Relaxed crystal structures

SrTh3Bi4 (Cmmm), relaxed in r2SCAN+rVV10:
{"group": "Cmmm", "cell": {"a": 9.26, "b": 13.04, "c": 4.598}, "sites": [["Sr", "2a", 0, 0, 0], ["Th", "2b", 0.5, 0, 0], ["Th", "4f", 0.25, 0.25, 0.5], ["Bi", "4h", 0.2561, 0, 0.5], ["Bi", "4i", 0, 0.252, 0]]}

Sc4SbTe3 (Cmmm), relaxed in PBEsol:
{"group": "Cmmm", "cell": {"a": 8.226, "b": 11.62, "c": 4.098}, "sites": [["Sc", "4g", 0.2589, 0, 0], ["Sc", "4j", 0, 0.2552, 0.5], ["Sb", "2c", 0.5, 0, 0.5], ["Te", "4e", 0.25, 0.25, 0], ["Te", "2d", 0, 0, 0.5]]}
